Relaxed structures from a DFT study of these cases:
- an O vacancy with added NH near the interface of amorphous HfO2 on amorphous In2O3
- an O vacancy near the interface of amorphous HfO2 on amorphous In2O3

They can include metastable forms and reference structures, such as a clean host or a free molecule. Learned potentials proposed many of the starting structures, and made any amorphous part.

A periodic cell (HHf40In52NO157, charge +4), relaxed in r2SCAN:
251
Lattice="11 0 0 0 11 0 0 0 26.2338" pbc="T T T"
O 10.877 9.491 0.026
O 5.834 9.453 0.247
O 9.519 7.157 0.325
Hf 7.703 8.141 0.275
O 0.05 4.55 0.428
Hf 5.567 5.499 0.358
O 3.878 6.472 0.514
In 9.823 0.244 0.643
O 1.071 0.817 0.579
O 7.738 0.875 0.726
In 1.807 5.721 0.719
O 2.768 3.695 0.987
O 2.817 9.697 1.099
In 5.755 0.335 1.401
In 0.816 2.881 1.409
In 4.309 8.294 1.464
O 3.813 1.278 1.585
O 6.489 7.164 1.65
O 8.663 9.355 1.693
O 9.93 1.993 1.882
In 10.728 8.364 1.968
In 7.956 2.867 2.072
O 5.597 4.599 2.111
O 1.55 7.335 2.13
In 2.165 0.15 2.473
O 6.133 2.008 2.646
In 4.218 3.058 2.72
O 1.073 4.811 2.883
O 8.289 4.74 3.001
O 0.219 10.217 3.09
O 5.64 10.144 3.214
O 1.419 1.968 3.28
O 4.273 7.49 3.421
In 7.505 9.172 3.38
In 6.529 5.919 3.469
In 10.182 5.34 3.611
In 2.382 6.463 3.838
O 10.05 7.462 3.775
In 10.33 1.425 3.909
O 8.291 1.993 4.096
O 3.54 4.502 4.19
O 7.183 7.556 4.531
O 2.711 10.551 4.495
In 6.37 0.943 4.572
O 4.383 1.977 4.653
O 10.481 3.431 4.74
In 1.62 3.612 4.658
In 4.259 9.038 4.87
O 7.911 10.434 4.958
In 0.827 9.594 5.061
O 2.264 8.057 5.339
O 6.45 4.978 5.413
In 8.336 3.567 5.516
O 1.325 5.588 5.577
O 10.751 0.472 5.695
O 9.255 5.477 5.672
In 8.985 7.506 5.683
In 4.831 3.69 5.822
In 3.238 0.856 6.126
O 6.729 2.371 6.226
O 5.131 10.661 6.166
O 1.876 2.558 6.449
O 10.394 8.887 6.492
O 4.648 7.877 6.641
In 9.034 10.561 6.657
In 10.809 4.922 6.982
In 2.666 6.722 7.029
In 6.048 6.306 7.116
O 7.588 7.863 7.221
O 4.213 5.163 7.257
O 9.683 3.088 7.409
In 0.373 1.569 7.523
O 4.25 2.296 7.475
O 1.919 10.858 7.583
In 6.046 1.333 7.865
In 5.769 9.296 7.851
O 1.592 5.008 8.144
O 7.451 10.739 8.084
O 10.133 6.465 8.263
O 10.182 0.077 8.394
In 2.994 3.589 8.5
O 7.315 5.137 8.586
In 0.402 9.225 8.557
O 1.782 7.677 8.672
O 4.769 10.911 9.013
In 8.321 7.118 9.075
O 5.889 7.613 9.126
In 8.727 3.494 9.286
O 1.563 2.131 9.368
In 2.715 0.292 9.549
O 6.666 2.367 9.603
In 0.698 6.052 9.703
O 9.587 8.818 9.697
In 8.694 10.793 9.946
O 10.447 4.368 9.998
O 4.076 4.145 10.176
In 6.068 4.475 10.16
O 1.368 9.97 10.418
O 9.378 1.806 10.587
In 5.643 0.812 10.832
O 6.761 10.023 10.886
In 0.404 2.87 11.043
In 5.826 7.979 11.139
O 7.925 7.232 11.182
O 3.655 0.959 11.341
O 7.852 4.285 11.284
O 1.652 4.761 11.491
O 0.447 7.168 11.462
O 5.723 5.834 11.803
In 9.656 8.264 11.808
In 3.64 5.271 11.934
O 3.718 7.491 11.908
In 1.946 8.635 11.856
O 9.107 10.315 12.016
In 8.324 2.591 12.309
O 6.715 1.275 12.543
O 0.99 1.611 12.771
O 10.244 3.689 12.839
In 7.619 5.805 12.84
In 0.183 5.537 12.901
In 3.113 2.001 13.018
O 4.421 3.547 13.167
O 5.986 8.682 13.155
In 7.266 10.326 13.153
O 9.412 6.806 13.437
O 0.208 9.052 13.367
In 10.449 10.989 13.395
O 3.02 9.229 13.569
O 9.242 1.647 13.971
O 3.843 5.903 14.075
Hf 4.416 7.927 14.128
O 7.244 3.867 14.192
O 1.543 4.059 14.227
Hf 0.14 2.724 14.527
O 8.792 9.5 14.648
O 3.611 0.933 14.732
O 6.361 6.413 14.663
O 0.692 6.485 14.719
Hf 5.273 4.386 14.793
In 2.115 10.383 14.936
O 6.998 0.455 15.119
Hf 10.364 8.041 15.138
O 0.451 0.621 15.177
Hf 7.97 2.374 15.49
Hf 2.33 5.574 15.457
O 4.88 9.57 15.536
O 9.696 3.692 15.636
O 1.111 8.757 15.9
Hf 5.145 0.659 16.039
O 3.533 3.93 15.974
O 5.875 2.636 16.094
O 3.378 7.331 16.109
H 5.478 9.157 16.2
O 9.065 6.486 16.253
Hf 7.081 6.745 16.528
Hf 8.18 10.283 16.508
O 9.231 1.009 16.569
O 0.94 2.605 16.582
O 5.629 5.27 16.766
O 9.799 9.083 16.939
O 6.918 8.63 16.989
N 2.6 10.405 17.031
Hf 9.358 4.732 17.304
Hf 0.123 0.997 17.377
O 7.996 3.228 17.421
O 1.692 5.206 17.355
O 3.545 0.332 17.535
Hf 2.26 8.25 17.511
Hf 2.514 3.36 17.648
O 6.311 10.996 17.57
O 1.401 10.425 17.911
Hf 6.19 3.886 18.011
O 7.616 5.572 18.247
O 0.501 7.425 18.168
O 4.389 3.015 18.515
O 8.521 10.365 18.692
O 10.612 4.45 18.79
O 1.641 1.733 18.91
Hf 9.962 8.661 18.941
O 10.143 1.601 19.044
Hf 6.579 9.617 19.071
O 5.633 7.83 19.211
O 2.935 6.592 19.253
O 2.992 9.129 19.29
Hf 1.072 5.856 19.428
O 8.231 7.893 19.408
Hf 2.936 0.155 19.639
O 2.191 4.026 19.625
O 5.972 4.488 20.011
O 4.978 10.607 20.004
Hf 0.287 2.938 20.188
Hf 7.018 6.491 20.24
O 10.541 9.996 20.292
Hf 8.953 0.597 20.405
Hf 4.127 3.548 20.53
Hf 3.934 7.733 20.457
O 7.224 1.8 20.561
O 0.002 7.41 20.576
O 3.657 1.625 20.912
O 7.275 10.213 21
O 8.467 5.165 21.07
O 0.304 4.879 21.217
O 9.611 2.481 21.327
O 1.884 10.711 21.338
O 5.432 6.831 21.483
Hf 5.725 0.707 21.62
Hf 7.492 3.502 21.782
Hf 0.777 9.051 21.813
O 3.265 4.708 21.9
O 1.14 2.447 21.989
O 7.876 7.476 21.984
O 2.589 7.955 21.965
O 5.436 2.816 22.128
Hf 9.854 6.402 22.069
O 9.342 0.124 22.359
O 9.982 8.487 22.734
O 4.272 10.903 22.756
Hf 2.51 1.049 22.909
Hf 8.082 9.56 22.895
Hf 1.376 4.399 23.04
O 6.473 4.867 23.015
O 0.659 6.433 23.186
Hf 10.238 1.775 23.308
Hf 6.46 6.855 23.416
O 6.814 0.322 23.46
O 8.201 2.798 23.475
O 6.173 8.873 23.549
Hf 4.475 4.423 23.583
O 3.029 2.844 23.798
O 0.819 0.617 23.883
O 4.556 6.463 23.922
O 1.137 9.035 23.86
O 10.764 3.666 23.98
O 9.222 6.235 24.011
Hf 2.593 7.294 24.038
O 2.559 5.22 24.452
Hf 5.036 10.277 24.567
Hf 10.462 7.899 24.799
O 8.54 9.001 24.826
O 3.167 0.456 24.895
O 3.515 8.923 24.876
O 9.358 1.128 25.012
Hf 7.441 1.81 25.118
O 5.069 3.9 25.45
In 9.451 4.715 25.421
O 6.864 6.575 25.414
O 5.52 1.119 25.561
O 1.266 7.293 25.622
Hf 1.787 10.136 25.594
In 3.625 2.277 25.888
O 7.868 3.584 26.195

A periodic cell (HHf40In52NO157, charge +3, net moment 1 μB), relaxed in r2SCAN:
251
Lattice="11 0 0 0 11 0 0 0 26.2338" pbc="T T T"
O 10.855 9.472 0.035
Hf 7.677 8.137 0.246
Hf 5.513 5.501 0.324
O 9.478 7.113 0.268
O 5.82 9.462 0.251
O 10.956 4.556 0.454
O 3.821 6.473 0.512
In 9.794 0.221 0.636
O 1.048 0.815 0.573
O 7.71 0.86 0.739
In 1.746 5.702 0.728
O 2.708 3.686 0.991
O 2.785 9.694 1.135
In 5.721 0.339 1.398
In 0.759 2.872 1.385
In 4.292 8.292 1.439
O 3.78 1.281 1.594
O 6.447 7.193 1.648
O 8.656 9.326 1.679
O 9.898 1.971 1.881
In 10.712 8.363 1.95
In 7.931 2.864 2.051
O 5.554 4.619 2.09
O 1.517 7.33 2.139
In 2.135 0.161 2.478
O 6.103 2.022 2.637
In 4.189 3.072 2.705
O 1.044 4.817 2.886
O 8.233 4.711 3.068
O 0.194 10.217 3.098
O 5.622 10.154 3.219
O 1.379 1.974 3.274
O 4.257 7.484 3.411
In 7.483 9.168 3.354
In 6.461 5.944 3.455
In 10.149 5.338 3.592
O 10.012 7.453 3.748
In 2.363 6.464 3.835
In 10.302 1.417 3.905
O 8.267 1.978 4.082
O 3.515 4.509 4.183
O 7.154 7.564 4.524
O 2.698 10.553 4.494
In 6.355 0.943 4.555
O 4.357 1.987 4.642
In 1.591 3.613 4.649
O 10.449 3.433 4.73
In 4.251 9.041 4.85
O 7.912 10.423 4.936
In 0.819 9.598 5.058
O 2.253 8.058 5.336
O 6.413 5.002 5.405
In 8.297 3.599 5.453
O 1.314 5.585 5.585
O 10.747 0.481 5.695
O 9.244 5.487 5.68
In 8.966 7.516 5.655
In 4.807 3.697 5.811
In 3.226 0.864 6.113
O 5.13 10.676 6.142
O 6.707 2.397 6.197
O 1.863 2.564 6.442
O 10.386 8.885 6.479
O 4.649 7.883 6.615
In 9.034 10.564 6.639
In 10.795 4.917 6.985
In 2.657 6.722 7.024
In 6.039 6.308 7.12
O 7.597 7.864 7.219
O 4.2 5.164 7.258
O 9.684 3.084 7.416
In 0.361 1.579 7.526
O 4.237 2.293 7.471
O 1.912 10.857 7.568
In 6.044 1.333 7.829
In 5.785 9.3 7.816
O 7.457 10.75 8.045
O 1.585 5.01 8.152
O 10.169 6.486 8.251
O 10.184 0.072 8.391
In 2.985 3.587 8.499
O 7.321 5.136 8.584
In 0.407 9.223 8.551
O 1.797 7.684 8.676
O 4.777 10.893 8.973
In 8.358 7.102 9.053
O 5.855 7.595 9.071
In 8.72 3.468 9.294
O 1.554 2.133 9.369
In 2.721 0.288 9.517
O 6.677 2.36 9.567
In 0.705 6.056 9.714
O 9.613 8.814 9.702
In 8.713 10.788 9.946
O 10.428 4.388 9.988
In 6.066 4.455 10.149
O 4.07 4.135 10.173
O 1.377 9.98 10.422
O 9.388 1.802 10.617
In 5.688 0.774 10.789
O 6.823 10.011 10.789
In 0.384 2.907 11.047
O 7.962 7.205 11.149
In 5.859 7.96 11.062
O 3.696 0.954 11.27
O 7.838 4.249 11.29
O 1.662 4.74 11.519
O 0.474 7.152 11.48
O 5.734 5.844 11.757
In 9.675 8.257 11.812
In 3.65 5.297 11.925
O 3.708 7.481 11.894
In 1.95 8.64 11.865
O 9.118 10.315 12.041
In 8.331 2.587 12.367
O 6.729 1.234 12.516
O 1.031 1.662 12.747
In 7.639 5.796 12.813
In 3.14 2.061 12.879
O 10.249 3.703 12.863
In 0.225 5.545 12.975
O 6.003 8.671 13.003
O 4.439 3.589 13.114
In 7.286 10.301 13.177
In 10.552 0.05 13.304
O 0.193 9.071 13.332
O 9.443 6.795 13.436
O 3.06 9.25 13.555
O 9.296 1.633 14.003
O 3.869 5.914 14.109
Hf 4.468 7.92 14.06
O 7.268 3.816 14.204
O 1.482 4.172 14.311
O 3.691 0.998 14.562
Hf 0.163 2.738 14.587
O 6.392 6.417 14.585
O 8.711 9.375 14.68
Hf 5.282 4.347 14.79
O 0.766 6.609 14.766
In 2.232 10.5 14.892
O 7.064 0.459 15.098
O 0.521 0.642 15.137
Hf 10.374 8.083 15.135
O 5.229 9.467 15.315
Hf 7.995 2.331 15.548
Hf 2.382 5.663 15.53
O 9.711 3.652 15.701
Hf 5.15 0.593 15.932
O 3.543 3.935 15.95
O 1.082 9.05 15.861
O 5.883 2.618 16.092
O 3.324 7.492 16.103
H 5.627 9.077 16.122
O 9.098 6.432 16.215
Hf 7.127 6.734 16.451
Hf 8.177 10.2 16.527
O 9.243 0.911 16.613
O 0.972 2.532 16.593
O 5.654 5.291 16.708
N 3.423 10.507 16.86
O 9.765 8.967 16.959
O 6.925 8.549 17.123
Hf 9.354 4.732 17.345
O 1.796 5.19 17.414
O 3.575 0.685 17.527
Hf 0.142 0.881 17.457
O 7.991 3.216 17.468
Hf 2.219 8.576 17.452
O 6.319 10.991 17.49
Hf 2.522 3.314 17.631
Hf 6.174 3.903 17.999
O 0.697 7.437 18.137
O 7.587 5.607 18.218
O 1.044 10.251 18.268
O 4.384 3.09 18.521
O 10.648 4.454 18.773
O 8.487 10.198 18.768
O 1.591 1.699 18.905
Hf 10.18 8.694 18.989
O 10.113 1.548 19.071
Hf 6.476 9.752 19.08
O 3.098 9.044 19.289
Hf 1.208 5.86 19.429
O 5.817 7.912 19.416
Hf 2.81 0.104 19.591
O 2.143 3.936 19.636
O 3.138 6.323 19.59
O 8.91 7.37 19.708
O 4.909 10.748 19.92
O 6.021 4.469 20.007
Hf 0.245 2.942 20.173
Hf 7.106 6.445 20.214
Hf 8.925 0.56 20.456
Hf 4.084 3.589 20.524
O 10.416 9.987 20.501
O 7.186 1.788 20.579
O 0.368 7.508 20.611
Hf 4.014 7.683 20.593
O 3.578 1.653 20.881
O 7.174 10.234 21.012
O 0.269 4.933 21.178
O 8.422 5.139 21.19
O 9.573 2.479 21.331
O 1.87 10.718 21.319
O 5.478 6.655 21.523
Hf 5.634 0.751 21.599
Hf 7.455 3.476 21.812
O 3.198 4.668 21.947
Hf 9.838 6.535 21.897
Hf 0.814 9.078 21.887
O 1.081 2.478 22.004
O 7.817 7.56 21.976
O 5.375 2.822 22.12
O 2.721 8.015 22.1
O 9.21 0.176 22.431
O 9.972 8.522 22.718
O 4.22 10.884 22.739
Hf 2.475 1.078 22.893
Hf 8.011 9.558 22.901
Hf 1.3 4.455 23.029
O 6.455 4.778 23.139
O 0.592 6.47 23.192
Hf 10.207 1.792 23.31
Hf 6.516 6.782 23.412
O 6.731 0.306 23.483
O 8.18 2.762 23.494
Hf 4.43 4.409 23.601
O 6.134 8.817 23.6
O 0.781 0.582 23.827
O 2.998 2.824 23.836
O 9.141 6.254 23.885
O 1.138 9.009 23.919
O 10.729 3.676 24.006
O 4.583 6.429 23.998
Hf 2.618 7.291 24.102
O 2.511 5.22 24.454
Hf 5.014 10.279 24.555
Hf 10.438 7.858 24.753
O 8.527 9.004 24.819
O 3.131 0.437 24.884
O 9.346 1.142 25.039
O 3.51 8.908 24.961
Hf 7.418 1.796 25.126
In 9.388 4.768 25.375
O 6.879 6.537 25.439
O 4.999 3.88 25.484
O 5.484 1.115 25.577
O 1.22 7.262 25.64
Hf 1.771 10.122 25.616
In 3.574 2.259 25.891
O 7.838 3.582 26.191

A periodic cell (HHf40In52NO157, charge +2), relaxed in r2SCAN:
251
Lattice="11 0 0 0 11 0 0 0 26.2338" pbc="T T T"
O 10.875 9.49 0.019
Hf 7.706 8.146 0.236
O 5.836 9.465 0.249
Hf 5.568 5.486 0.339
O 9.513 7.15 0.275
O 10.992 4.567 0.423
O 3.88 6.457 0.532
In 9.826 0.239 0.625
O 1.068 0.824 0.565
In 1.796 5.701 0.626
O 7.729 0.875 0.73
O 2.726 3.682 0.989
O 2.801 9.672 1.127
In 5.734 0.339 1.389
In 0.772 2.901 1.415
In 4.329 8.29 1.439
O 3.784 1.269 1.587
O 6.493 7.184 1.654
O 8.661 9.342 1.679
O 9.912 1.981 1.884
In 10.713 8.335 1.924
In 7.935 2.856 2.047
O 5.578 4.603 2.107
O 1.505 7.267 2.106
In 2.136 0.146 2.466
O 6.104 2.012 2.64
In 4.191 3.059 2.701
O 1.024 4.762 2.897
O 8.246 4.695 3.08
O 0.201 10.19 3.08
O 5.627 10.143 3.212
O 1.381 1.95 3.289
O 4.257 7.476 3.408
In 7.49 9.154 3.351
In 6.482 5.928 3.466
In 10.156 5.334 3.62
In 2.36 6.431 3.807
O 10.01 7.454 3.755
In 10.3 1.404 3.909
O 8.261 1.954 4.078
O 3.505 4.492 4.181
O 7.148 7.558 4.531
O 2.685 10.533 4.498
In 6.344 0.923 4.558
O 4.347 1.968 4.643
In 1.58 3.592 4.665
O 10.436 3.407 4.756
In 4.237 9.021 4.859
In 0.797 9.567 5.045
O 7.893 10.402 4.952
O 2.238 8.028 5.311
O 6.407 4.985 5.416
In 8.293 3.57 5.462
O 1.279 5.57 5.575
O 10.73 0.451 5.696
O 9.228 5.473 5.685
In 8.948 7.501 5.674
In 4.801 3.679 5.811
In 3.209 0.841 6.124
O 6.699 2.367 6.202
O 5.108 10.654 6.156
O 1.845 2.541 6.454
O 10.369 8.868 6.487
O 4.619 7.872 6.638
In 9.01 10.545 6.657
In 10.763 4.9 7.006
In 2.622 6.704 7.013
In 6.01 6.295 7.136
O 4.172 5.152 7.245
O 7.563 7.848 7.229
O 9.649 3.061 7.418
In 0.34 1.553 7.534
O 4.225 2.289 7.464
O 1.895 10.847 7.592
In 6.021 1.321 7.847
In 5.746 9.287 7.856
O 1.563 4.996 8.144
O 7.427 10.732 8.069
O 10.118 6.465 8.277
O 10.152 0.055 8.404
In 2.961 3.57 8.498
O 7.285 5.126 8.59
In 0.371 9.206 8.573
O 1.756 7.664 8.66
O 4.74 10.901 8.998
In 8.301 7.099 9.083
O 5.847 7.602 9.124
In 8.691 3.445 9.305
O 1.532 2.116 9.372
In 2.687 0.276 9.561
O 6.642 2.35 9.581
In 0.681 6.032 9.721
O 9.564 8.806 9.717
O 10.423 4.341 9.963
In 8.664 10.775 9.977
O 4.044 4.136 10.163
In 6.04 4.45 10.162
O 1.341 9.951 10.438
O 9.352 1.78 10.619
In 5.635 0.781 10.829
O 6.755 10.002 10.836
In 0.37 2.874 11.058
In 5.806 7.977 11.142
O 7.897 7.214 11.182
O 3.646 0.958 11.324
O 7.823 4.242 11.285
O 1.631 4.74 11.492
O 0.423 7.134 11.473
O 5.699 5.833 11.762
In 9.619 8.241 11.831
In 3.625 5.252 11.946
O 3.672 7.47 11.915
In 1.896 8.615 11.902
O 9.064 10.307 12.069
In 8.314 2.581 12.383
O 6.708 1.247 12.526
O 0.995 1.597 12.744
O 10.235 3.66 12.846
In 7.598 5.77 12.83
In 3.105 2.021 12.997
In 0.187 5.507 12.959
O 4.458 3.526 13.116
O 5.901 8.737 13.126
In 7.238 10.334 13.239
In 10.546 0.007 13.309
O 0.103 9.005 13.328
O 9.406 6.747 13.424
O 2.939 9.202 13.612
O 9.274 1.598 14.009
O 3.826 5.84 14.079
Hf 4.367 7.877 14.106
O 7.256 3.802 14.195
O 1.526 4.024 14.22
Hf 0.14 2.678 14.591
O 6.358 6.423 14.563
O 3.637 0.962 14.691
O 8.639 9.322 14.704
Hf 5.273 4.334 14.803
O 0.679 6.454 14.798
Hf 10.335 8.023 15.131
In 2.241 10.454 15.06
O 7 0.47 15.155
O 0.497 0.58 15.155
Hf 2.335 5.492 15.525
O 4.929 9.468 15.452
Hf 7.984 2.323 15.572
O 9.716 3.682 15.654
O 1.081 8.884 15.792
O 3.56 3.843 15.925
O 3.289 7.289 16.053
Hf 5.056 0.695 16.165
O 5.923 2.683 16.179
O 9.071 6.484 16.192
Hf 7.096 6.804 16.429
N 3.981 9.798 16.488
Hf 8.154 10.211 16.524
O 9.23 0.932 16.605
O 0.942 2.523 16.588
O 5.666 5.343 16.696
O 9.815 9.029 16.955
O 6.993 8.585 17.189
Hf 9.39 4.769 17.299
H 4.394 9.434 17.349
Hf 0.138 0.895 17.441
O 1.805 5.105 17.417
Hf 2.201 8.404 17.362
O 8.055 3.264 17.468
O 6.382 0.044 17.572
O 3.641 1.207 17.63
Hf 2.62 3.124 17.67
O 1.361 10.341 17.937
Hf 6.259 4.013 18.015
O 0.645 7.377 18.112
O 7.617 5.676 18.207
O 4.436 3.466 18.563
O 10.623 4.468 18.78
O 8.532 10.194 18.784
O 1.486 1.691 18.955
Hf 10.153 8.654 18.977
O 10.059 1.579 19.051
O 3.168 9.058 19.108
Hf 6.542 9.726 19.083
Hf 2.918 0.161 19.358
Hf 1.24 5.808 19.398
O 5.847 7.885 19.387
O 2.158 3.897 19.65
O 3.146 6.362 19.554
O 8.909 7.391 19.759
O 4.945 10.678 19.93
O 6.155 4.497 20.09
Hf 0.229 2.949 20.151
Hf 7.114 6.45 20.258
Hf 8.938 0.574 20.432
O 10.531 10.03 20.379
Hf 4.123 3.656 20.543
Hf 4.028 7.753 20.515
O 7.206 1.803 20.578
O 0.4 7.527 20.586
O 3.687 1.696 20.765
O 7.211 10.238 21.018
O 0.303 4.945 21.174
O 8.485 5.16 21.219
O 1.977 10.742 21.205
O 9.578 2.49 21.341
O 5.457 6.718 21.516
Hf 5.644 0.774 21.552
Hf 7.482 3.507 21.803
Hf 0.87 9.144 21.814
Hf 9.894 6.557 21.884
O 1.104 2.489 21.978
O 3.219 4.728 21.967
O 7.825 7.56 22.013
O 2.752 8.076 22.039
O 5.394 2.848 22.147
O 9.267 0.161 22.392
O 10.006 8.55 22.673
O 4.258 10.934 22.73
Hf 2.484 1.075 22.816
Hf 8.038 9.572 22.895
Hf 1.335 4.452 23.016
O 6.47 4.819 23.129
O 0.667 6.485 23.164
Hf 10.228 1.797 23.288
Hf 6.472 6.824 23.409
O 6.774 0.33 23.491
O 8.202 2.798 23.506
Hf 4.453 4.404 23.612
O 6.147 8.854 23.6
O 0.802 0.573 23.753
O 3.009 2.828 23.805
O 9.248 6.273 23.903
O 1.162 9.032 23.868
O 10.765 3.667 23.994
O 4.562 6.44 23.98
Hf 2.619 7.305 24.031
O 2.508 5.226 24.49
Hf 5.022 10.307 24.539
Hf 10.467 7.885 24.722
O 8.557 9.012 24.808
O 3.127 0.439 24.861
O 3.529 8.915 24.919
O 9.365 1.138 25.018
Hf 7.434 1.789 25.103
In 9.416 4.745 25.346
O 6.893 6.556 25.424
O 5.008 3.885 25.494
O 5.489 1.127 25.575
O 1.266 7.33 25.615
Hf 1.799 10.097 25.598
In 3.559 2.249 25.875
O 7.848 3.598 26.191

A periodic cell (HHf40In52NO157, charge +2), relaxed in r2SCAN:
251
Lattice="11 0 0 0 11 0 0 0 26.2338" pbc="T T T"
O 10.871 9.477 0.025
Hf 7.689 8.147 0.237
O 5.836 9.475 0.244
Hf 5.488 5.511 0.291
O 9.495 7.14 0.279
O 10.942 4.557 0.438
O 3.805 6.487 0.526
In 9.805 0.218 0.625
O 1.062 0.819 0.555
O 7.716 0.858 0.73
In 1.734 5.702 0.724
O 2.699 3.683 0.983
O 2.796 9.686 1.141
In 5.722 0.348 1.384
In 0.752 2.876 1.376
In 4.322 8.302 1.446
O 3.776 1.281 1.585
O 6.438 7.232 1.658
O 8.657 9.339 1.679
O 9.899 1.967 1.872
In 10.698 8.359 1.937
In 7.931 2.864 2.031
O 5.542 4.637 2.067
O 1.494 7.322 2.146
In 2.132 0.161 2.47
O 6.097 2.034 2.625
In 4.184 3.081 2.685
O 1.027 4.809 2.877
O 8.22 4.705 3.075
O 0.189 10.218 3.091
O 5.615 10.158 3.208
O 1.371 1.971 3.268
In 7.472 9.161 3.344
In 6.446 5.949 3.444
O 4.249 7.486 3.42
In 10.139 5.343 3.591
O 9.99 7.456 3.745
In 2.355 6.464 3.832
In 10.294 1.411 3.896
O 8.258 1.969 4.067
O 3.501 4.51 4.171
In 6.345 0.942 4.543
O 7.14 7.565 4.525
O 2.687 10.553 4.492
O 4.346 1.99 4.629
In 1.575 3.612 4.642
O 10.432 3.43 4.718
In 4.241 9.042 4.857
O 7.9 10.417 4.933
In 0.806 9.598 5.054
O 2.24 8.058 5.334
In 8.285 3.6 5.433
O 6.399 5.007 5.398
O 1.293 5.583 5.577
O 10.734 0.48 5.692
O 9.233 5.487 5.68
In 8.949 7.516 5.656
In 4.795 3.7 5.799
In 3.216 0.868 6.109
O 5.118 10.68 6.137
O 6.697 2.397 6.184
O 1.848 2.563 6.434
O 10.372 8.885 6.476
O 4.636 7.891 6.625
In 9.021 10.565 6.639
In 10.776 4.92 6.996
In 2.639 6.723 7.021
In 6.023 6.31 7.125
O 4.183 5.169 7.243
O 7.58 7.864 7.224
O 9.669 3.082 7.412
In 0.35 1.579 7.527
O 4.228 2.305 7.46
O 1.902 10.863 7.569
In 6.033 1.339 7.823
In 5.773 9.304 7.832
O 7.445 10.758 8.042
O 1.574 5.016 8.148
O 10.149 6.489 8.262
O 10.171 0.07 8.393
In 2.975 3.592 8.5
O 7.304 5.142 8.586
In 0.39 9.223 8.565
O 1.778 7.686 8.665
O 4.762 10.903 8.965
In 8.336 7.109 9.066
O 5.843 7.603 9.091
In 8.705 3.464 9.298
O 1.545 2.136 9.363
In 2.708 0.289 9.524
O 6.659 2.369 9.56
In 0.697 6.058 9.722
O 9.594 8.819 9.711
O 10.427 4.376 9.969
In 8.7 10.791 9.962
O 4.05 4.174 10.165
In 6.049 4.464 10.155
O 1.367 9.979 10.431
O 9.374 1.804 10.614
In 5.683 0.773 10.789
O 6.806 10.008 10.773
In 0.383 2.91 11.053
In 5.84 7.978 11.091
O 7.937 7.214 11.16
O 3.692 0.981 11.255
O 7.823 4.248 11.29
O 1.65 4.756 11.514
O 0.453 7.157 11.475
O 5.714 5.862 11.75
In 9.647 8.258 11.828
In 3.635 5.312 11.948
O 3.671 7.507 11.941
In 1.905 8.662 11.921
O 9.094 10.326 12.062
In 8.328 2.589 12.38
O 6.726 1.238 12.507
O 1.039 1.664 12.738
In 7.622 5.789 12.818
In 3.157 2.041 12.906
O 10.246 3.695 12.853
In 0.218 5.543 12.983
O 5.946 8.722 13.03
O 4.429 3.606 13.105
In 7.268 10.325 13.226
In 10.573 0.04 13.306
O 0.14 9.043 13.316
O 9.433 6.768 13.428
O 2.991 9.295 13.614
O 9.29 1.618 14.005
O 3.871 5.929 14.135
Hf 4.401 7.962 14.087
O 7.256 3.787 14.199
O 1.478 4.166 14.316
O 3.775 1.007 14.565
Hf 0.157 2.729 14.591
O 6.413 6.409 14.572
O 8.678 9.342 14.695
Hf 5.275 4.335 14.802
O 0.766 6.595 14.771
O 7.042 0.451 15.131
O 0.523 0.646 15.123
Hf 10.365 8.065 15.143
In 2.297 10.564 15.056
O 5.142 9.487 15.378
Hf 7.981 2.313 15.561
Hf 2.379 5.648 15.556
O 9.704 3.647 15.686
O 1.031 9.048 15.845
O 3.549 3.916 15.936
Hf 5.106 0.596 16.068
O 5.902 2.638 16.14
O 3.296 7.507 16.113
O 9.11 6.416 16.195
H 5.508 9.073 16.184
Hf 7.142 6.743 16.43
Hf 8.17 10.182 16.537
O 9.239 0.891 16.611
O 0.946 2.522 16.6
O 5.671 5.314 16.702
O 9.731 8.909 16.973
N 3.368 10.647 17.038
O 6.9 8.546 17.136
Hf 9.376 4.728 17.334
O 1.822 5.139 17.427
Hf 2.209 8.643 17.434
O 6.39 0.017 17.543
Hf 0.117 0.866 17.463
O 3.585 1.06 17.519
O 8.02 3.22 17.479
Hf 2.553 3.22 17.628
Hf 6.213 3.938 18.002
O 0.76 7.425 18.127
O 7.615 5.63 18.215
O 0.917 10.188 18.296
O 4.418 3.207 18.529
O 10.657 4.454 18.775
O 8.515 10.157 18.787
O 1.535 1.65 18.918
Hf 10.233 8.701 18.994
O 10.07 1.556 19.057
Hf 6.498 9.72 19.08
O 3.039 8.963 19.334
Hf 2.872 0.074 19.448
Hf 1.259 5.833 19.408
O 5.833 7.88 19.434
O 2.143 3.878 19.628
O 3.207 6.207 19.657
O 8.992 7.329 19.766
O 4.915 10.704 19.889
O 6.084 4.474 20.035
Hf 0.245 2.926 20.152
Hf 7.139 6.436 20.227
Hf 8.925 0.545 20.453
Hf 4.097 3.62 20.516
O 10.42 9.991 20.531
O 7.19 1.783 20.578
O 0.436 7.525 20.611
Hf 4.029 7.645 20.601
O 3.638 1.653 20.806
O 7.17 10.227 21.011
O 0.298 4.941 21.164
O 8.443 5.137 21.226
O 1.938 10.715 21.243
O 9.581 2.47 21.331
Hf 5.62 0.755 21.554
O 5.51 6.636 21.557
Hf 7.464 3.472 21.809
Hf 9.872 6.558 21.86
Hf 0.865 9.105 21.871
O 1.094 2.477 21.986
O 3.203 4.665 21.964
O 7.835 7.572 21.977
O 5.377 2.828 22.121
O 2.764 7.991 22.128
O 9.195 0.18 22.432
O 10.004 8.53 22.715
O 4.239 10.881 22.72
Hf 2.485 1.064 22.836
Hf 8.02 9.552 22.897
Hf 1.309 4.454 23.017
O 6.478 4.754 23.171
O 0.587 6.451 23.207
Hf 10.221 1.779 23.289
Hf 6.562 6.759 23.421
O 6.737 0.299 23.486
O 8.197 2.758 23.493
Hf 4.445 4.388 23.602
O 6.154 8.797 23.618
O 0.79 0.538 23.749
O 3.007 2.802 23.822
O 9.128 6.266 23.881
O 1.172 8.988 23.913
O 10.745 3.655 23.998
O 4.626 6.398 24.057
Hf 2.647 7.276 24.113
O 2.519 5.208 24.456
Hf 5.028 10.28 24.538
Hf 10.453 7.851 24.737
O 8.546 9.008 24.816
O 3.128 0.419 24.858
O 9.364 1.131 25.028
O 3.536 8.896 24.971
Hf 7.428 1.772 25.105
In 9.385 4.74 25.33
O 4.985 3.867 25.497
O 6.906 6.527 25.463
O 5.482 1.115 25.567
O 1.235 7.269 25.642
Hf 1.794 10.097 25.61
In 3.553 2.241 25.874
O 7.848 3.562 26.175
